Relaxed point defects in BaLu2O4 (Pnma)

Each is one defect in a periodic cell, named by the atoms that it adds and removes. Nearby atoms may have rearranged, and its site needn't be the most stable one. Unless it was free, the lattice is the bulk crystal's, which may come from another functional.

O in place of one Ba atom (Ba11Lu24O49, charge -4), loosely relaxed in r2SCAN:
84
Lattice="0 -10.1355 0 -10.2987 0 0 0 0 -11.9304" pbc="T T T"
O -9.12 -0.903 -11.875
O -9.164 -7.538 -11.808
O -9.105 -4.24 -11.773
O -5.846 -7.563 -11.104
O -5.846 -4.245 -11.082
O -5.794 -0.902 -11.133
Lu -0.853 -7.57 -10.717
Lu -4.42 -5.917 -10.666
Lu -0.811 -4.219 -10.726
Lu -4.352 -2.514 -10.651
Lu -4.579 -9.306 -10.584
Lu -0.479 -0.762 -10.422
Ba -7.7 -2.408 -10.252
O -3.04 -7.581 -10.168
Ba -7.78 -6.156 -10.129
O -3.002 -4.252 -10.145
O -3.007 -0.829 -10.106
O -0.195 -5.9 -9.386
O -0.534 -9.043 -9.257
O -0.45 -2.7 -9.313
O -9.112 -0.782 -9.014
O -5.325 -5.911 -8.574
O -5.346 -2.504 -8.575
O -5.288 -9.287 -8.493
Ba -2.62 -9.254 -7.78
Ba -2.588 -5.897 -7.83
O -8.125 -4.167 -7.804
Ba -2.608 -2.509 -7.803
O -8.126 -7.527 -7.699
Lu -9.44 -9.365 -7.508
Lu -9.517 -2.375 -7.389
Lu -5.951 -7.6 -7.272
Lu -9.573 -5.869 -7.308
Lu -5.952 -4.205 -7.288
Lu -5.935 -0.82 -7.208
O -0.743 -7.503 -6.857
O -0.733 -4.21 -6.864
O -0.789 -0.822 -6.866
O -8.019 -0.845 -6.825
O -3.945 -7.552 -6.173
O -3.928 -4.23 -6.193
O -3.971 -0.837 -6.13
O -6.29 -5.884 -5.764
O -6.212 -9.192 -5.708
O -6.202 -2.613 -5.727
O -9.621 -9.241 -5.137
O -9.558 -5.876 -5.102
O -9.622 -2.54 -5.098
Lu -4.306 -9.27 -4.66
Lu -0.726 -7.591 -4.701
Lu -4.314 -5.898 -4.708
Lu -0.74 -4.189 -4.699
Lu -4.302 -2.529 -4.665
Lu -0.73 -0.807 -4.681
Ba -7.709 -0.825 -4.276
Ba -7.701 -7.604 -4.217
Ba -7.678 -4.188 -4.202
O -2.137 -9.262 -4.122
O -2.151 -5.896 -4.113
O -2.135 -2.517 -4.114
O -4.907 -7.574 -3.369
O -4.927 -4.224 -3.376
O -4.909 -0.836 -3.375
O -10.088 -4.23 -2.657
O -10.071 -7.604 -2.636
O -10.093 -0.816 -2.636
O -7.264 -9.27 -1.946
O -7.289 -5.913 -1.906
Ba -2.533 -4.215 -1.859
O -7.282 -2.553 -1.88
Ba -2.516 -7.624 -1.827
Ba -2.455 -0.829 -1.657
Lu -5.892 -0.832 -1.367
Lu -5.888 -7.613 -1.33
Lu -9.487 -5.91 -1.33
Lu -5.891 -4.228 -1.324
Lu -9.503 -2.531 -1.343
Lu -9.399 -9.281 -1.218
O -4.436 -9.285 -0.909
O -4.414 -5.91 -0.939
O -4.406 -2.55 -0.926
O -1.203 -5.893 -0.32
O -1.149 -2.586 -0.283
O -1.089 -9.279 -0.203

O in place of one Ba atom (Ba11Lu24O49, charge -3, atomic moments summing to 0.9 μB), loosely relaxed in r2SCAN:
84
Lattice="0 -10.1355 0 -10.2987 0 0 0 0 -11.9304" pbc="T T T"
O -9.177 -7.546 -11.807
O -9.121 -4.239 -11.776
O -9.164 -0.897 -11.821
O -5.83 -7.562 -11.105
O -5.838 -4.243 -11.082
O -5.789 -0.905 -11.124
Lu -0.831 -7.589 -10.695
Lu -4.401 -5.913 -10.659
Lu -0.792 -4.226 -10.702
Lu -4.353 -2.524 -10.66
Lu -4.579 -9.293 -10.592
Lu -0.68 -0.799 -10.556
Ba -7.705 -2.454 -10.28
O -3.021 -7.592 -10.156
Ba -7.776 -6.168 -10.138
O -2.981 -4.243 -10.13
O -2.971 -0.841 -10.14
O -0.195 -5.91 -9.37
O -0.469 -9.159 -9.3
O -0.36 -2.62 -9.346
O -8.864 -0.761 -8.79
O -5.328 -5.911 -8.578
O -5.331 -2.502 -8.582
O -5.264 -9.283 -8.496
Ba -2.608 -9.257 -7.795
Ba -2.601 -5.9 -7.821
O -8.128 -4.168 -7.803
Ba -2.606 -2.52 -7.809
O -8.127 -7.517 -7.689
Lu -9.491 -9.279 -7.44
Lu -9.541 -2.422 -7.359
Lu -5.946 -7.597 -7.269
Lu -9.559 -5.856 -7.301
Lu -5.95 -4.203 -7.293
Lu -5.901 -0.82 -7.24
O -0.729 -7.529 -6.867
O -0.735 -4.2 -6.869
O -8.043 -0.83 -6.877
O -0.778 -0.83 -6.859
O -3.947 -7.56 -6.175
O -3.938 -4.222 -6.197
O -3.97 -0.837 -6.156
O -6.291 -5.879 -5.771
O -6.227 -9.216 -5.725
O -6.226 -2.584 -5.743
O -9.614 -9.242 -5.129
O -9.572 -5.872 -5.1
O -9.613 -2.536 -5.095
Lu -4.311 -9.267 -4.672
Lu -0.734 -7.588 -4.689
Lu -4.322 -5.896 -4.708
Lu -0.748 -4.191 -4.688
Lu -4.314 -2.529 -4.678
Lu -0.735 -0.808 -4.679
Ba -7.706 -0.821 -4.259
Ba -7.7 -7.591 -4.219
Ba -7.681 -4.191 -4.205
O -2.142 -9.264 -4.127
O -2.154 -5.893 -4.123
O -2.143 -2.511 -4.121
O -4.918 -7.577 -3.377
O -4.938 -4.219 -3.383
O -4.918 -0.835 -3.382
O -10.08 -7.607 -2.635
O -10.108 -4.218 -2.644
O -10.084 -0.817 -2.632
O -7.272 -9.281 -1.947
O -7.295 -5.911 -1.903
O -7.296 -2.541 -1.869
Ba -2.517 -7.616 -1.819
Ba -2.533 -4.216 -1.847
Ba -2.49 -0.826 -1.742
Lu -5.892 -0.833 -1.359
Lu -5.893 -7.612 -1.337
Lu -9.491 -5.912 -1.33
Lu -5.894 -4.23 -1.328
Lu -9.507 -2.522 -1.338
Lu -9.4 -9.286 -1.214
O -4.44 -9.284 -0.914
O -4.416 -5.906 -0.937
O -4.409 -2.551 -0.934
O -1.199 -5.893 -0.288
O -1.123 -9.291 -0.22
O -1.169 -2.544 -0.247

O in place of one Lu atom (Ba12Lu23O49, charge -1), loosely relaxed in r2SCAN:
84
Lattice="0 -10.1355 0 -10.2987 0 0 0 0 -11.9304" pbc="T T T"
O -9.156 -7.632 -11.666
O -9.17 -4.235 -11.748
O -9.159 -0.859 -11.715
O -5.839 -4.238 -11.066
O -5.878 -7.61 -11.027
O -5.88 -0.85 -11.033
Lu -0.856 -7.551 -10.684
Lu -0.865 -0.96 -10.728
Lu -4.467 -9.304 -10.588
Lu -4.405 -5.932 -10.616
Lu -0.794 -4.25 -10.631
Lu -4.391 -2.547 -10.632
Ba -7.719 -2.548 -10.213
O -3.001 -7.616 -10.088
Ba -7.745 -5.927 -10.13
O -2.975 -4.224 -10.143
O -3.006 -0.868 -10.118
Ba -7.924 -9.322 -9.685
O -0.19 -2.555 -9.363
O -0.216 -5.943 -9.348
O -0.348 -9.5 -9.202
O -5.298 -5.887 -8.555
O -5.338 -9.273 -8.535
O -5.198 -2.572 -8.546
O -7.882 -1.194 -7.984
O -7.996 -7.365 -7.92
Ba -2.641 -5.796 -7.77
O -8.118 -4.265 -7.808
Ba -2.591 -2.48 -7.781
O -10.268 -9.672 -7.74
Ba -2.589 -9.136 -7.677
Lu -9.423 -2.582 -7.354
Lu -9.579 -6.028 -7.277
Lu -5.95 -4.214 -7.253
Lu -5.886 -0.872 -7.267
Lu -5.954 -7.563 -7.238
O -0.606 -0.733 -7.149
O -0.703 -4.162 -6.866
O -0.951 -7.311 -6.749
O -3.99 -7.561 -6.119
O -3.958 -4.19 -6.135
O -3.886 -0.831 -6.148
O -6.283 -9.303 -5.766
O -6.295 -5.877 -5.73
O -6.278 -2.529 -5.743
O -9.609 -2.45 -5.155
O -9.55 -5.885 -5.056
O -9.642 -9.262 -4.873
Lu -4.354 -9.272 -4.664
Lu -0.738 -7.585 -4.661
Lu -4.333 -5.898 -4.655
Lu -0.753 -4.2 -4.685
Lu -4.313 -2.521 -4.665
Lu -0.674 -0.75 -4.585
Ba -7.722 -7.612 -4.2
Ba -7.687 -4.199 -4.178
Ba -7.683 -0.805 -4.236
O -2.179 -9.278 -4.109
O -2.138 -2.512 -4.097
O -2.163 -5.859 -4.047
O -4.953 -4.202 -3.352
O -4.962 -0.83 -3.356
O -4.954 -7.595 -3.343
O -10.087 -4.221 -2.611
O -10.168 -0.859 -2.559
O -10.139 -7.591 -2.515
O -7.323 -9.294 -1.876
Ba -2.55 -7.622 -1.819
O -7.319 -5.918 -1.834
Ba -2.539 -4.24 -1.811
O -7.322 -2.539 -1.826
Ba -2.582 -0.846 -1.814
Lu -5.919 -7.619 -1.293
Lu -9.488 -5.922 -1.292
Lu -5.892 -4.232 -1.328
Lu -9.497 -2.547 -1.303
Lu -5.931 -0.835 -1.301
Lu -9.466 -9.286 -1.232
O -4.454 -9.298 -0.876
O -4.436 -5.93 -0.892
O -4.444 -2.527 -0.904
O -1.191 -5.952 -0.183
O -1.195 -2.571 -0.226
O -1.165 -9.308 -0.123

O in place of one Lu atom (Ba12Lu23O49, charge -3), loosely relaxed in r2SCAN:
84
Lattice="0 -10.1355 0 -10.2987 0 0 0 0 -11.9304" pbc="T T T"
O -9.143 -7.592 -11.725
O -9.154 -4.201 -11.722
O -9.151 -0.814 -11.738
O -5.884 -7.568 -11.05
O -5.858 -4.211 -11.094
O -5.886 -0.845 -11.067
Lu -0.854 -7.581 -10.719
Lu -0.796 -4.206 -10.653
Lu -4.415 -2.506 -10.687
Lu -0.861 -0.822 -10.731
Lu -4.496 -9.274 -10.568
Lu -4.402 -5.9 -10.642
Ba -7.749 -5.919 -10.156
O -2.993 -4.204 -10.19
Ba -7.741 -2.509 -10.191
O -3.033 -0.842 -10.16
O -3.025 -7.58 -10.138
Ba -8.102 -9.287 -9.583
O -0.39 -9.274 -9.518
O -0.221 -5.916 -9.372
O -0.237 -2.478 -9.36
O -5.373 -9.274 -8.564
O -5.28 -5.862 -8.58
O -5.286 -2.578 -8.606
O -7.889 -1.175 -7.98
O -7.953 -7.297 -7.905
Ba -2.717 -2.655 -7.906
Ba -2.608 -5.936 -7.783
O -8.15 -4.199 -7.808
Ba -2.216 -9.294 -7.686
Lu -5.9 -7.569 -7.277
Lu -9.561 -5.966 -7.282
Lu -5.997 -4.215 -7.263
Lu -9.526 -2.465 -7.307
Lu -5.883 -0.862 -7.3
O -0.714 -4.226 -6.869
O -0.833 -7.373 -6.744
O -1.117 -1.3 -6.725
O -10.276 -0.338 -6.684
O -3.935 -7.576 -6.164
O -3.957 -4.217 -6.164
O -3.94 -0.862 -6.18
O -6.271 -9.279 -5.797
O -6.262 -5.876 -5.759
O -6.265 -2.54 -5.764
O -9.522 -5.867 -5.053
O -9.532 -2.538 -5.069
Lu -4.309 -9.281 -4.744
Lu -4.304 -5.897 -4.684
Lu -0.74 -4.174 -4.694
Lu -4.292 -2.514 -4.698
O -9.53 -9.184 -4.566
Lu -0.679 -7.572 -4.632
Lu -0.625 -0.746 -4.59
Ba -7.654 -0.8 -4.251
O -2.144 -9.277 -4.16
Ba -7.646 -7.566 -4.199
Ba -7.676 -4.19 -4.179
O -2.145 -5.861 -4.076
O -2.142 -2.527 -4.04
O -4.926 -7.601 -3.376
O -4.941 -4.21 -3.377
O -4.946 -0.819 -3.386
O -10.077 -4.198 -2.605
O -10.185 -7.502 -2.492
O -10.145 -0.878 -2.533
O -7.3 -9.268 -1.907
O -7.308 -2.52 -1.851
Ba -2.555 -7.581 -1.835
O -7.304 -5.895 -1.842
Ba -2.527 -4.21 -1.831
Ba -2.565 -0.825 -1.842
Lu -9.476 -9.256 -1.306
Lu -5.91 -7.604 -1.301
Lu -9.497 -5.883 -1.282
Lu -5.889 -4.212 -1.349
Lu -9.495 -2.514 -1.288
Lu -5.927 -0.806 -1.324
O -4.469 -9.277 -0.88
O -4.444 -5.905 -0.913
O -4.448 -2.509 -0.936
O -1.199 -9.27 -0.32
O -1.193 -2.543 -0.253
O -1.195 -5.857 -0.238

O in place of one Lu atom (Ba12Lu23O49, charge -5), loosely relaxed in r2SCAN:
84
Lattice="0 -10.1355 0 -10.2987 0 0 0 0 -11.9304" pbc="T T T"
O -9.082 -7.522 -11.832
O -9.072 -4.179 -11.795
O -9.129 -0.849 -11.841
O -5.812 -7.515 -11.105
O -5.827 -4.181 -11.118
O -5.792 -0.853 -11.141
Lu -0.757 -7.57 -10.75
Lu -4.359 -5.881 -10.686
Lu -0.693 -4.194 -10.705
Lu -4.347 -2.497 -10.699
Lu -0.759 -0.79 -10.746
Lu -4.552 -9.25 -10.621
O -2.914 -4.208 -10.258
O -2.977 -0.78 -10.279
O -2.973 -7.554 -10.215
Ba -7.713 -6.011 -10.189
Ba -7.712 -2.327 -10.208
O -0.435 -9.248 -9.505
O -0.129 -5.902 -9.415
O -0.145 -2.48 -9.425
O -5.206 -5.839 -8.624
O -5.207 -2.524 -8.629
O -5.195 -9.256 -8.54
O -7.846 -7.119 -7.866
Ba -2.543 -2.489 -7.913
Ba -2.449 -9.241 -7.806
Ba -2.559 -5.853 -7.841
O -8.095 -4.179 -7.816
O -7.876 -1.266 -7.822
Ba -9.104 -9.252 -7.592
Lu -5.822 -7.526 -7.336
Lu -9.502 -5.84 -7.299
Lu -5.923 -4.174 -7.298
Lu -9.559 -2.537 -7.326
Lu -5.825 -0.852 -7.314
O -0.635 -4.261 -6.98
O -0.65 -0.831 -6.957
O -0.761 -7.417 -6.857
O -3.904 -7.547 -6.19
O -3.979 -4.298 -6.248
O -3.94 -0.711 -6.209
O -6.336 -9.235 -5.87
O -6.255 -5.87 -5.771
O -6.126 -2.518 -5.774
O -2.06 -2.554 -5.591
O -9.522 -5.867 -5.108
O -9.514 -2.516 -5.115
O -9.586 -9.246 -5.001
Lu -4.319 -9.25 -4.737
Lu -0.69 -7.59 -4.71
Lu -4.304 -5.862 -4.717
Lu -0.822 -4.091 -4.708
Lu -4.041 -2.503 -4.729
Lu -0.818 -0.912 -4.744
Ba -7.639 -4.17 -4.251
Ba -7.681 -0.813 -4.266
O -2.163 -9.248 -4.171
Ba -7.663 -7.56 -4.239
O -2.133 -5.861 -4.124
O -4.934 -7.567 -3.405
O -4.877 -4.184 -3.406
O -4.882 -0.791 -3.42
O -2.026 -2.473 -3.319
O -10.011 -4.215 -2.678
O -9.998 -0.774 -2.658
O -10.069 -7.55 -2.63
O -7.249 -9.259 -2.001
Ba -2.502 -7.564 -1.871
O -7.269 -5.863 -1.939
O -7.275 -2.492 -1.924
Ba -2.513 -4.24 -1.738
Ba -2.512 -0.727 -1.73
Lu -9.445 -5.875 -1.359
Lu -5.866 -4.177 -1.384
Lu -9.511 -2.485 -1.404
Lu -5.862 -0.799 -1.393
Lu -9.372 -9.256 -1.277
Lu -5.9 -7.574 -1.344
O -4.449 -5.901 -0.954
O -4.423 -2.504 -0.952
O -4.472 -9.213 -0.931
O -1.082 -9.207 -0.318
O -1.103 -5.877 -0.273
O -1.128 -2.528 -0.245

O in place of one Lu atom (Ba12Lu23O49, charge -2, atomic moments summing to 0.9 μB), loosely relaxed in r2SCAN:
84
Lattice="0 -10.1355 0 -10.2987 0 0 0 0 -11.9304" pbc="T T T"
O -9.149 -4.22 -11.751
O -9.146 -7.589 -11.737
O -9.146 -0.833 -11.734
O -5.858 -4.217 -11.086
O -5.888 -0.849 -11.056
O -5.892 -7.574 -11.049
Lu -0.858 -7.584 -10.715
Lu -0.794 -4.211 -10.66
Lu -4.411 -2.516 -10.666
Lu -0.857 -0.83 -10.715
Lu -4.507 -9.278 -10.572
Lu -4.408 -5.907 -10.642
O -2.984 -4.209 -10.181
Ba -7.735 -2.515 -10.191
O -3.028 -0.844 -10.161
O -3.025 -7.586 -10.138
Ba -7.749 -5.924 -10.149
Ba -8.098 -9.291 -9.56
O -0.39 -9.277 -9.509
O -0.218 -5.915 -9.377
O -0.223 -2.49 -9.351
O -5.283 -5.865 -8.572
O -5.258 -2.579 -8.583
O -5.351 -9.271 -8.549
O -7.88 -1.183 -7.972
O -7.959 -7.306 -7.878
Ba -2.675 -2.596 -7.873
Ba -2.622 -5.881 -7.798
O -8.146 -4.207 -7.789
Ba -2.281 -9.24 -7.73
Lu -5.898 -7.567 -7.273
Lu -9.568 -5.972 -7.294
Lu -5.982 -4.214 -7.263
Lu -9.484 -2.502 -7.308
Lu -5.866 -0.862 -7.298
O -0.709 -4.194 -6.866
O -0.863 -7.358 -6.749
O -1.006 -1.147 -6.748
O -10.153 -0.244 -6.709
O -3.958 -4.207 -6.156
O -3.915 -0.855 -6.174
O -3.933 -7.57 -6.149
O -6.278 -9.288 -5.787
O -6.266 -2.533 -5.753
O -6.268 -5.877 -5.744
O -9.547 -5.876 -5.06
O -9.554 -2.518 -5.073
Lu -4.317 -9.28 -4.725
O -9.631 -9.223 -4.73
Lu -0.769 -7.519 -4.652
Lu -4.322 -5.895 -4.675
Lu -0.738 -4.18 -4.693
Lu -4.305 -2.516 -4.687
Lu -0.698 -0.809 -4.534
Ba -7.655 -7.569 -4.218
Ba -7.681 -4.198 -4.18
Ba -7.639 -0.828 -4.25
O -2.153 -9.28 -4.128
O -2.156 -5.853 -4.063
O -2.139 -2.517 -4.054
O -4.941 -7.599 -3.375
O -4.942 -4.205 -3.369
O -4.956 -0.824 -3.381
O -10.085 -7.582 -2.589
O -10.083 -4.206 -2.618
O -10.12 -0.855 -2.553
O -7.309 -9.28 -1.93
O -7.31 -5.9 -1.863
O -7.315 -2.526 -1.858
Ba -2.562 -7.598 -1.823
Ba -2.533 -4.211 -1.821
Ba -2.585 -0.831 -1.797
Lu -5.924 -7.608 -1.304
Lu -9.5 -5.902 -1.306
Lu -5.894 -4.218 -1.341
Lu -9.498 -2.529 -1.295
Lu -5.938 -0.814 -1.313
Lu -9.453 -9.273 -1.249
O -4.475 -9.279 -0.882
O -4.448 -5.915 -0.914
O -4.456 -2.513 -0.922
O -1.193 -9.275 -0.312
O -1.187 -5.879 -0.264
O -1.186 -2.546 -0.253

O in place of one Lu atom (Ba12Lu23O49, charge -4, atomic moments summing to 0.9 μB), loosely relaxed in r2SCAN:
84
Lattice="0 -10.1355 0 -10.2987 0 0 0 0 -11.9304" pbc="T T T"
O -9.105 -7.523 -11.831
O -9.073 -4.18 -11.792
O -9.132 -0.849 -11.837
O -5.798 -7.517 -11.119
O -5.827 -4.183 -11.115
O -5.786 -0.852 -11.14
Lu -0.775 -7.569 -10.748
Lu -4.355 -5.88 -10.69
Lu -0.701 -4.191 -10.703
Lu -4.348 -2.5 -10.696
Lu -0.77 -0.796 -10.743
Lu -4.54 -9.249 -10.623
O -2.978 -7.553 -10.205
Ba -7.709 -6.028 -10.192
O -2.913 -4.196 -10.234
Ba -7.709 -2.328 -10.203
O -2.975 -0.802 -10.246
O -0.447 -9.25 -9.511
O -0.141 -5.897 -9.414
O -0.154 -2.48 -9.42
O -5.206 -5.842 -8.623
O -5.199 -2.523 -8.621
O -5.189 -9.249 -8.54
Ba -2.552 -5.856 -7.85
Ba -2.545 -2.493 -7.88
Ba -2.445 -9.242 -7.813
O -7.857 -7.119 -7.846
O -8.1 -4.181 -7.83
O -7.877 -1.252 -7.827
Ba -9.122 -9.247 -7.607
Lu -5.828 -7.525 -7.333
Lu -9.514 -5.834 -7.317
Lu -5.932 -4.182 -7.318
Lu -9.538 -2.535 -7.327
Lu -5.832 -0.84 -7.332
O -0.653 -4.231 -6.95
O -0.759 -7.414 -6.857
O -0.674 -0.869 -6.937
O -3.976 -4.264 -6.253
O -3.898 -7.545 -6.192
O -3.94 -0.742 -6.217
O -6.321 -9.238 -5.866
O -6.241 -5.86 -5.772
O -6.158 -2.518 -5.773
O -2.052 -2.552 -5.433
O -9.522 -5.855 -5.111
O -9.499 -2.517 -5.114
O -9.583 -9.253 -5.007
Lu -4.307 -9.251 -4.746
Lu -0.688 -7.588 -4.716
Lu -4.292 -5.863 -4.725
Lu -0.741 -4.157 -4.694
Lu -4.176 -2.503 -4.744
Lu -0.744 -0.848 -4.734
Ba -7.666 -0.811 -4.26
O -2.149 -9.253 -4.174
Ba -7.662 -7.558 -4.245
Ba -7.626 -4.173 -4.239
O -2.119 -5.857 -4.124
O -2.057 -2.467 -3.467
O -4.921 -7.567 -3.417
O -4.89 -4.177 -3.414
O -4.897 -0.8 -3.431
O -10.022 -4.206 -2.671
O -10.014 -0.787 -2.654
O -10.062 -7.55 -2.638
O -7.245 -9.257 -1.998
Ba -2.496 -7.564 -1.874
O -7.265 -5.866 -1.934
O -7.267 -2.491 -1.922
Ba -2.52 -4.238 -1.744
Ba -2.519 -0.733 -1.734
Lu -5.887 -7.575 -1.356
Lu -9.446 -5.879 -1.355
Lu -5.872 -4.178 -1.371
Lu -9.483 -2.486 -1.384
Lu -5.866 -0.796 -1.382
Lu -9.372 -9.254 -1.272
O -4.43 -5.889 -0.964
O -4.411 -2.505 -0.959
O -4.45 -9.225 -0.94
O -1.098 -9.218 -0.326
O -1.12 -5.868 -0.282
O -1.136 -2.527 -0.277

Ba in place of one O atom (Ba13Lu24O47, charge +2), loosely relaxed in r2SCAN:
84
Lattice="0 -10.1355 0 -10.2987 0 0 0 0 -11.9304" pbc="T T T"
O -9.18 -7.586 -11.715
O -9.171 -4.223 -11.727
O -9.181 -0.86 -11.714
O -5.809 -4.222 -11.08
O -5.818 -7.586 -10.962
O -5.818 -0.86 -10.962
Lu -0.854 -7.574 -10.666
Lu -4.311 -5.876 -10.671
Lu -4.31 -2.57 -10.671
Lu -0.854 -0.872 -10.665
Lu -4.379 -9.291 -10.587
Lu -0.797 -4.223 -10.616
Ba -7.781 -9.291 -10.186
Ba -7.76 -5.889 -10.227
Ba -7.762 -2.559 -10.227
O -2.939 -4.223 -10.068
O -3.011 -7.6 -9.998
O -3.011 -0.845 -9.998
O -0.282 -9.291 -9.439
O -0.201 -5.926 -9.32
O -0.2 -2.521 -9.319
O -5.231 -5.729 -8.645
O -5.23 -2.72 -8.647
O -5.442 -9.29 -8.47
O -8.094 -7.567 -7.932
O -8.09 -0.88 -7.933
O -8.122 -4.223 -7.834
Ba -2.761 -9.29 -7.718
Ba -2.545 -5.885 -7.749
Ba -2.546 -2.559 -7.745
Lu -5.837 -7.311 -7.56
Lu -5.832 -1.135 -7.563
Lu -9.88 -9.29 -7.495
Lu -9.494 -5.903 -7.297
Lu -9.494 -2.542 -7.297
Lu -5.978 -4.223 -7.204
O -0.762 -7.61 -6.866
O -0.672 -4.223 -6.872
O -0.761 -0.836 -6.867
O -4.196 -7.699 -6.169
O -3.995 -4.224 -6.159
O -4.194 -0.745 -6.168
Ba -7.372 -9.292 -6.148
O -6.343 -5.957 -5.845
O -6.342 -2.488 -5.845
O -9.541 -9.29 -5.12
O -9.574 -5.917 -5.101
O -9.576 -2.53 -5.101
Lu -0.678 -7.582 -4.651
Lu -4.361 -5.915 -4.695
Lu -0.754 -4.223 -4.685
Lu -4.362 -2.532 -4.695
Lu -0.677 -0.862 -4.651
Lu -4.241 -9.291 -4.521
O -2.17 -5.94 -4.21
Ba -7.733 -4.223 -4.2
O -2.17 -2.506 -4.212
O -2.125 -9.29 -4.121
Ba -7.644 -7.449 -3.791
Ba -7.646 -0.998 -3.79
O -5.01 -4.223 -3.414
O -4.909 -7.578 -3.312
O -4.907 -0.868 -3.311
O -10.087 -7.598 -2.588
O -10.117 -4.223 -2.616
O -10.088 -0.849 -2.588
Ba -2.514 -7.592 -1.803
Ba -2.538 -4.223 -1.833
Ba -2.514 -0.854 -1.803
O -7.298 -9.291 -1.658
O -7.316 -5.907 -1.699
O -7.315 -2.538 -1.696
Lu -9.542 -5.892 -1.254
Lu -5.896 -4.224 -1.319
Lu -9.543 -2.555 -1.253
Lu -9.524 -9.291 -1.233
Lu -5.846 -7.608 -1.212
Lu -5.846 -0.838 -1.211
O -4.4 -5.912 -0.906
O -4.4 -2.535 -0.907
O -4.397 -9.291 -0.823
O -1.212 -9.291 -0.216
O -1.218 -5.895 -0.202
O -1.219 -2.551 -0.201

Ba in place of one O atom (Ba13Lu24O47, charge +4), loosely relaxed in r2SCAN:
84
Lattice="0 -10.1355 0 -10.2987 0 0 0 0 -11.9304" pbc="T T T"
O -9.182 -7.591 -11.698
O -9.174 -4.223 -11.708
O -9.182 -0.855 -11.698
O -5.811 -4.223 -11.118
O -5.825 -7.59 -10.983
O -5.824 -0.855 -10.983
Lu -4.298 -5.871 -10.703
Lu -4.298 -2.575 -10.703
Lu -4.379 -9.291 -10.607
Lu -0.848 -7.582 -10.629
Lu -0.804 -4.223 -10.584
Lu -0.848 -0.864 -10.629
Ba -7.783 -9.291 -10.159
Ba -7.749 -5.886 -10.238
Ba -7.749 -2.559 -10.238
O -2.939 -4.223 -10.076
O -3.018 -7.6 -9.997
O -3.018 -0.846 -9.996
O -0.259 -9.291 -9.377
O -0.17 -5.934 -9.296
O -0.169 -2.512 -9.296
O -5.225 -5.697 -8.696
O -5.225 -2.75 -8.695
O -5.426 -9.291 -8.496
Ba -2.702 -9.289 -7.771
O -8.047 -7.704 -7.757
O -8.117 -4.223 -7.799
O -8.046 -0.743 -7.757
Ba -2.537 -5.888 -7.74
Ba -2.537 -2.558 -7.74
Lu -5.785 -7.301 -7.643
Lu -5.785 -1.145 -7.643
Lu -9.796 -9.29 -7.42
Lu -9.491 -5.91 -7.283
Lu -9.491 -2.536 -7.283
Lu -5.956 -4.223 -7.241
O -0.647 -4.223 -6.853
O -0.729 -7.615 -6.835
O -0.729 -0.831 -6.835
O -4.201 -7.733 -6.203
O -4.023 -4.223 -6.152
O -4.201 -0.714 -6.203
Ba -7.036 -9.291 -6.019
O -6.359 -6.007 -5.897
O -6.359 -2.439 -5.897
O -9.381 -9.291 -5.104
O -9.572 -5.913 -5.072
O -9.572 -2.534 -5.072
Lu -4.403 -5.934 -4.703
Lu -0.784 -4.223 -4.663
Lu -4.404 -2.513 -4.703
Lu -4.097 -9.291 -4.563
Lu -0.689 -7.571 -4.645
Lu -0.689 -0.875 -4.645
Ba -7.709 -4.222 -4.294
O -2.194 -5.966 -4.233
O -2.194 -2.48 -4.234
O -2.064 -9.291 -4.111
Ba -7.789 -7.374 -3.716
Ba -7.789 -1.073 -3.717
O -5.069 -4.223 -3.456
O -5.04 -7.673 -3.428
O -5.04 -0.774 -3.428
O -10.123 -7.591 -2.563
O -10.143 -4.223 -2.605
O -10.123 -0.856 -2.563
O -7.332 -9.291 -1.76
Ba -2.513 -7.595 -1.798
Ba -2.561 -4.222 -1.846
Ba -2.512 -0.851 -1.798
O -7.345 -5.915 -1.695
O -7.345 -2.53 -1.695
Lu -5.92 -4.223 -1.348
Lu -9.548 -9.291 -1.201
Lu -5.849 -7.618 -1.235
Lu -9.581 -5.88 -1.222
Lu -9.581 -2.567 -1.223
Lu -5.849 -0.829 -1.235
O -4.423 -5.931 -0.959
O -4.422 -2.515 -0.959
O -4.417 -9.291 -0.855
O -1.228 -9.291 -0.182
O -1.239 -5.898 -0.171
O -1.239 -2.548 -0.171
